Relaxed structures: Fm-3m MgSe(100) on Fm-3m LaN(100)

1 cell of MgSe(100) on 1 of LaN(100), with [01-1] along [011]; the film is strained by −2.9% and −2.9% in the plane and +1.9% along its normal. The learned potential PET-MAD placed the film on the substrate, for up to three pairs of terminations. DFT then relaxed up to 6 Å on each side of the interface, with the rest of the substrate held and the rest of the film rigid, and the same atoms of each slab alone.

The interface (9 La, 7 Mg, 9 N and 7 Se atoms), relaxed in r2SCAN+rVV10:
32
Lattice="3.7406 0 0 0 3.7406 0 0 0 53.76" pbc="T T F"
La 0.002 0.002 6.686
N 1.864 1.858 6.779
N 3.737 0.003 9.131
La 1.873 1.87 9.212
La 0 0 11.807
N 1.87 1.87 11.807
N 0 0 14.452
La 1.87 1.87 14.452
La 0 0 17.097
N 1.87 1.87 17.097
N 0 0 19.742
La 1.87 1.87 19.742
La 0 0 22.387
N 1.87 1.87 22.387
N 0.005 0.015 25.034
La 1.869 1.863 25.023
N 1.871 1.886 27.608
La 0 3.733 27.608
Mg 1.871 1.881 30.061
Se 0.001 0.013 30.535
Se 1.872 1.883 33.184
Mg 0.001 0.012 33.292
Se 0.001 0.011 36.002
Mg 1.872 1.882 36.002
Mg 0.001 0.011 38.781
Se 1.872 1.882 38.781
Se 0.001 0.011 41.56
Mg 1.872 1.882 41.56
Se 1.874 1.879 44.295
Mg 0.003 0.01 44.419
Mg 1.856 1.88 46.951
Se 3.727 0.007 47.194

The strained slab of Fm-3m MgSe(100) alone (7 Mg and 7 Se atoms), relaxed in r2SCAN+rVV10:
14
Lattice="3.7406 0 0 0 3.7406 0 0 0 30.24" pbc="T T F"
Se 0.001 0.012 6.676
Mg 1.871 1.883 6.941
Mg 0.001 0.014 9.48
Se 1.871 1.884 9.588
Se 0.003 0.014 12.34
Mg 1.873 1.884 12.34
Mg 0.003 0.014 15.118
Se 1.873 1.884 15.118
Se 0.003 0.014 17.897
Mg 1.873 1.884 17.897
Se 1.875 1.881 20.633
Mg 0.004 0.013 20.756
Mg 1.857 1.882 23.289
Se 3.728 0.01 23.532
